Relaxed crystal structures

NiMo17N36 (R3m), relaxed in r2SCAN:
{"group": "R3m", "cell": {"a": 8.722, "c": 23.201}, "sites": [["Ni", "3a", 0, 0, 0], ["Mo", "3a", 0, 0, 0.1656], ["Mo", "3a", 0, 0, 0.3332], ["Mo", "3a", 0, 0, 0.5001], ["Mo", "3a", 0, 0, 0.6669], ["Mo", "3a", 0, 0, 0.8344], ["Mo", "18c", 0.0002, 0.3329, 0.3334], ["Mo", "18c", 0, 0.3333, 0.8334], ["N", "9b", 0.1106, 0.8894, 0.2198], ["N", "9b", 0.1108, 0.8892, 0.2797], ["N", "9b", 0.1108, 0.8892, 0.3868], ["N", "9b", 0.1111, 0.8889, 0.4466], ["N", "9b", 0.1111, 0.8889, 0.5535], ["N", "9b", 0.1112, 0.8888, 0.6134], ["N", "9b", 0.1111, 0.8889, 0.7204], ["N", "9b", 0.1106, 0.8894, 0.7803], ["N", "9b", 0.1125, 0.8875, 0.112], ["N", "9b", 0.1125, 0.8875, 0.8881], ["N", "9b", 0.1145, 0.8855, 0.0533], ["N", "9b", 0.1144, 0.8856, 0.9468]]}

OsMo17N36 (Cm), relaxed in r2SCAN:
{"group": "Cm", "cell": {"a": 15.189, "b": 8.685, "c": 9.255, "beta": 123.16}, "sites": [["Os", "2a", 0, 0, 0], ["Mo", "2a", 0.1542, 0, 0.4991], ["Mo", "2a", 0.3218, 0, 0.9997], ["Mo", "2a", 0.4874, 0, 0.4998], ["Mo", "2a", 0.6531, 0, 0.9999], ["Mo", "2a", 0.8209, 0, 0.5007], ["Mo", "4b", 0.1544, 0.3332, 0.4993], ["Mo", "4b", 0.1556, 0.1654, 0], ["Mo", "4b", 0.3168, 0.3348, 0.9995], ["Mo", "4b", 0.3222, 0.1679, 0.5021], ["Mo", "4b", 0.4873, 0.1684, 0.0001], ["Mo", "4b", 0.4875, 0.3336, 0.4981], ["N", "2a", 0.0483, 0, 0.8349], ["N", "2a", 0.1586, 0, 0.1654], ["N", "2a", 0.2148, 0, 0.3429], ["N", "2a", 0.3193, 0, 0.6607], ["N", "2a", 0.3794, 0, 0.8403], ["N", "2a", 0.4859, 0, 0.1599], ["N", "2a", 0.5455, 0, 0.3397], ["N", "2a", 0.651, 0, 0.6591], ["N", "2a", 0.7096, 0, 0.8385], ["N", "2a", 0.8168, 0, 0.1601], ["N", "2a", 0.8777, 0, 0.3393], ["N", "2a", 0.9862, 0, 0.6574], ["N", "4b", 0.0448, 0.1643, 0.3357], ["N", "4b", 0.0449, 0.3321, 0.8402], ["N", "4b", 0.1515, 0.1658, 0.6588], ["N", "4b", 0.1515, 0.3324, 0.1602], ["N", "4b", 0.2118, 0.1664, 0.8384], ["N", "4b", 0.212, 0.3333, 0.3402], ["N", "4b", 0.3192, 0.1665, 0.1607], ["N", "4b", 0.3204, 0.336, 0.664], ["N", "4b", 0.3784, 0.1662, 0.3401], ["N", "4b", 0.3793, 0.3388, 0.843], ["N", "4b", 0.4839, 0.3387, 0.1567], ["N", "4b", 0.4858, 0.1675, 0.6604]]}

CrMo17N36 (R3m), relaxed in r2SCAN:
{"group": "R3m", "cell": {"a": 8.691, "c": 23.194}, "sites": [["Cr", "3a", 0, 0, 0], ["Mo", "3a", 0, 0, 0.1663], ["Mo", "3a", 0, 0, 0.3334], ["Mo", "3a", 0, 0, 0.5002], ["Mo", "3a", 0, 0, 0.6667], ["Mo", "3a", 0, 0, 0.8336], ["Mo", "18c", 0.0004, 0.3334, 0.8334], ["Mo", "18c", 0.0005, 0.3318, 0], ["N", "9b", 0.2219, 0.7781, 0.0536], ["N", "9b", 0.2222, 0.7778, 0.1134], ["N", "9b", 0.222, 0.778, 0.2202], ["N", "9b", 0.2221, 0.7779, 0.2801], ["N", "9b", 0.2222, 0.7778, 0.3867], ["N", "9b", 0.2223, 0.7777, 0.4466], ["N", "9b", 0.2224, 0.7776, 0.8866], ["N", "9b", 0.2219, 0.7781, 0.9465], ["N", "9b", 0.2234, 0.7766, 0.5544], ["N", "9b", 0.2232, 0.7768, 0.7788], ["N", "9b", 0.2254, 0.7746, 0.6144], ["N", "9b", 0.2254, 0.7746, 0.719]]}

NiMo17N36 (R3m), relaxed in r2SCANh:
{"group": "R3m", "cell": {"a": 8.693, "c": 23.105}, "sites": [["Ni", "3a", 0, 0, 0], ["Mo", "3a", 0, 0, 0.1655], ["Mo", "3a", 0, 0, 0.3331], ["Mo", "3a", 0, 0, 0.4999], ["Mo", "3a", 0, 0, 0.6667], ["Mo", "3a", 0, 0, 0.8343], ["Mo", "18c", 0.0001, 0.3334, 0.8332], ["Mo", "18c", 0.0007, 0.3338, 0.3332], ["N", "9b", 0.2188, 0.7812, 0.6134], ["N", "9b", 0.2188, 0.7812, 0.7197], ["N", "9b", 0.2209, 0.7791, 0.5545], ["N", "9b", 0.2209, 0.7791, 0.7786], ["N", "9b", 0.2221, 0.7779, 0.0532], ["N", "9b", 0.2222, 0.7778, 0.1131], ["N", "9b", 0.2222, 0.7778, 0.2199], ["N", "9b", 0.2222, 0.7778, 0.9463], ["N", "9b", 0.2225, 0.7775, 0.2799], ["N", "9b", 0.2226, 0.7774, 0.3868], ["N", "9b", 0.2227, 0.7773, 0.4469], ["N", "9b", 0.2227, 0.7773, 0.8863]]}

RuMo17N36 (Cm), relaxed in r2SCAN:
{"group": "Cm", "cell": {"a": 15.182, "b": 8.685, "c": 9.251, "beta": 123.16}, "sites": [["Ru", "2a", 0, 0, 0], ["Mo", "2a", 0.1542, 0, 0.4985], ["Mo", "2a", 0.3219, 0, 0.9997], ["Mo", "2a", 0.4875, 0, 0.5], ["Mo", "2a", 0.6533, 0, 1], ["Mo", "2a", 0.8212, 0, 0.501], ["Mo", "4b", 0.1545, 0.3332, 0.4994], ["Mo", "4b", 0.1558, 0.1654, 0], ["Mo", "4b", 0.3175, 0.3352, 0.9995], ["Mo", "4b", 0.3222, 0.1679, 0.5017], ["Mo", "4b", 0.4872, 0.168, 0], ["Mo", "4b", 0.4877, 0.3336, 0.4985], ["N", "2a", 0.0493, 0, 0.8353], ["N", "2a", 0.1593, 0, 0.1649], ["N", "2a", 0.2147, 0, 0.3415], ["N", "2a", 0.3191, 0, 0.6601], ["N", "2a", 0.3792, 0, 0.8398], ["N", "2a", 0.4859, 0, 0.1601], ["N", "2a", 0.5456, 0, 0.3399], ["N", "2a", 0.6512, 0, 0.6592], ["N", "2a", 0.7099, 0, 0.8386], ["N", "2a", 0.8171, 0, 0.1604], ["N", "2a", 0.8779, 0, 0.3396], ["N", "2a", 0.987, 0, 0.6588], ["N", "4b", 0.0447, 0.1649, 0.3354], ["N", "4b", 0.045, 0.3321, 0.8404], ["N", "4b", 0.1515, 0.3324, 0.1601], ["N", "4b", 0.1517, 0.1657, 0.6588], ["N", "4b", 0.2122, 0.1666, 0.8385], ["N", "4b", 0.2122, 0.3334, 0.3401], ["N", "4b", 0.3194, 0.1667, 0.1605], ["N", "4b", 0.3206, 0.3354, 0.6643], ["N", "4b", 0.3786, 0.1663, 0.34], ["N", "4b", 0.3793, 0.337, 0.8424], ["N", "4b", 0.4844, 0.3369, 0.1573], ["N", "4b", 0.4859, 0.1675, 0.6605]]}

CuMo17N36 (R3m), relaxed in r2SCAN:
{"group": "R3m", "cell": {"a": 8.733, "c": 23.235}, "sites": [["Cu", "3a", 0, 0, 0], ["Mo", "3a", 0, 0, 0.1526], ["Mo", "3a", 0, 0, 0.3197], ["Mo", "3a", 0, 0, 0.4864], ["Mo", "3a", 0, 0, 0.6533], ["Mo", "3a", 0, 0, 0.8212], ["Mo", "18c", 0.0003, 0.3336, 0.8198], ["Mo", "18c", 0.0015, 0.3341, 0.9861], ["N", "9b", 0.1106, 0.8894, 0.2064], ["N", "9b", 0.1106, 0.8894, 0.2662], ["N", "9b", 0.1107, 0.8893, 0.3731], ["N", "9b", 0.1111, 0.8889, 0.4329], ["N", "9b", 0.1112, 0.8888, 0.5398], ["N", "9b", 0.1114, 0.8886, 0.5996], ["N", "9b", 0.1111, 0.8889, 0.7067], ["N", "9b", 0.1106, 0.8894, 0.7666], ["N", "9b", 0.1136, 0.8864, 0.099], ["N", "9b", 0.1151, 0.8849, 0.8744], ["N", "9b", 0.1166, 0.8834, 0.0404], ["N", "9b", 0.1202, 0.8798, 0.9321]]}

MnMo17N36 (Cm), relaxed in r2SCAN:
{"group": "Cm", "cell": {"a": 15.085, "b": 8.687, "c": 9.22, "beta": 123.05}, "sites": [["Mn", "2a", 0, 0, 0], ["Mo", "2a", 0.1616, 0, 0.4982], ["Mo", "2a", 0.329, 0, 0.9996], ["Mo", "2a", 0.4951, 0, 0.4995], ["Mo", "2a", 0.6616, 0, 0.9998], ["Mo", "2a", 0.8292, 0, 0.5016], ["Mo", "4b", 0.1615, 0.1659, 0.9998], ["Mo", "4b", 0.1623, 0.3331, 0.4998], ["Mo", "4b", 0.3279, 0.3355, 0.9997], ["Mo", "4b", 0.3289, 0.1674, 0.5003], ["Mo", "4b", 0.4952, 0.1679, 0.9998], ["Mo", "4b", 0.4954, 0.3338, 0.4992], ["N", "2a", 0.053, 0, 0.8411], ["N", "2a", 0.1588, 0, 0.1587], ["N", "2a", 0.2188, 0, 0.3371], ["N", "2a", 0.3263, 0, 0.6593], ["N", "2a", 0.3864, 0, 0.8392], ["N", "2a", 0.4934, 0, 0.1601], ["N", "2a", 0.5533, 0, 0.3398], ["N", "2a", 0.6593, 0, 0.6593], ["N", "2a", 0.719, 0, 0.8386], ["N", "2a", 0.8263, 0, 0.1608], ["N", "2a", 0.8861, 0, 0.3402], ["N", "2a", 0.9942, 0, 0.6628], ["N", "4b", 0.0523, 0.1645, 0.3349], ["N", "4b", 0.0526, 0.3325, 0.8395], ["N", "4b", 0.1597, 0.1662, 0.6594], ["N", "4b", 0.1596, 0.3328, 0.1604], ["N", "4b", 0.2198, 0.1667, 0.8394], ["N", "4b", 0.22, 0.3338, 0.3402], ["N", "4b", 0.3265, 0.1669, 0.1596], ["N", "4b", 0.3287, 0.3354, 0.665], ["N", "4b", 0.3861, 0.1669, 0.3393], ["N", "4b", 0.3897, 0.3386, 0.8441], ["N", "4b", 0.4932, 0.1669, 0.6598], ["N", "4b", 0.4936, 0.3387, 0.1557]]}

FeMo17N36 (Cm), relaxed in r2SCAN:
{"group": "Cm", "cell": {"a": 15.102, "b": 8.699, "c": 9.227, "beta": 123.06}, "sites": [["Fe", "2a", 0, 0, 0], ["Mo", "2a", 0.1541, 0, 0.4979], ["Mo", "2a", 0.3219, 0, 0.9998], ["Mo", "2a", 0.4882, 0, 0.5002], ["Mo", "2a", 0.6555, 0, 0.0004], ["Mo", "2a", 0.822, 0, 0.5023], ["Mo", "4b", 0.1548, 0.3331, 0.4998], ["Mo", "4b", 0.1555, 0.1675, 0.0002], ["Mo", "4b", 0.3216, 0.1667, 0.5003], ["Mo", "4b", 0.3224, 0.3343, 0], ["Mo", "4b", 0.4881, 0.1673, 0.0001], ["Mo", "4b", 0.4883, 0.3339, 0.5002], ["N", "2a", 0.0975, 0, 0.6598], ["N", "2a", 0.1574, 0, 0.8396], ["N", "2a", 0.2642, 0, 0.1603], ["N", "2a", 0.3239, 0, 0.34], ["N", "2a", 0.4306, 0, 0.6608], ["N", "2a", 0.4908, 0, 0.8404], ["N", "2a", 0.5974, 0, 0.1604], ["N", "2a", 0.6573, 0, 0.3402], ["N", "2a", 0.7639, 0, 0.6641], ["N", "2a", 0.8234, 0, 0.8411], ["N", "2a", 0.9294, 0, 0.1587], ["N", "2a", 0.9879, 0, 0.3356], ["N", "4b", 0.0972, 0.3332, 0.6602], ["N", "4b", 0.0978, 0.1665, 0.1584], ["N", "4b", 0.1562, 0.1665, 0.3362], ["N", "4b", 0.1575, 0.3339, 0.8397], ["N", "4b", 0.2635, 0.1661, 0.6595], ["N", "4b", 0.2645, 0.334, 0.1611], ["N", "4b", 0.324, 0.1669, 0.8391], ["N", "4b", 0.3239, 0.334, 0.3408], ["N", "4b", 0.4312, 0.167, 0.1605], ["N", "4b", 0.4319, 0.3338, 0.6639], ["N", "4b", 0.4904, 0.1668, 0.3399], ["N", "4b", 0.4922, 0.3337, 0.8418]]}

CoMo17N36 (R3m), relaxed in r2SCAN:
{"group": "R3m", "cell": {"a": 8.715, "c": 23.208}, "sites": [["Co", "3a", 0, 0, 0], ["Mo", "3a", 0, 0, 0.1657], ["Mo", "3a", 0, 0, 0.3332], ["Mo", "3a", 0, 0, 0.5], ["Mo", "3a", 0, 0, 0.6668], ["Mo", "3a", 0, 0, 0.8342], ["Mo", "18c", 0, 0.3332, 0.1666], ["Mo", "18c", 0.0008, 0.3335, 1], ["N", "9b", 0.1107, 0.8893, 0.2198], ["N", "9b", 0.1108, 0.8892, 0.2797], ["N", "9b", 0.1108, 0.8892, 0.3867], ["N", "9b", 0.1111, 0.8889, 0.4465], ["N", "9b", 0.1112, 0.8888, 0.5535], ["N", "9b", 0.1113, 0.8887, 0.6133], ["N", "9b", 0.1113, 0.8887, 0.7203], ["N", "9b", 0.1108, 0.8892, 0.7801], ["N", "9b", 0.1125, 0.8875, 0.1121], ["N", "9b", 0.1126, 0.8874, 0.8879], ["N", "9b", 0.1141, 0.8859, 0.0532], ["N", "9b", 0.1141, 0.8859, 0.9468]]}
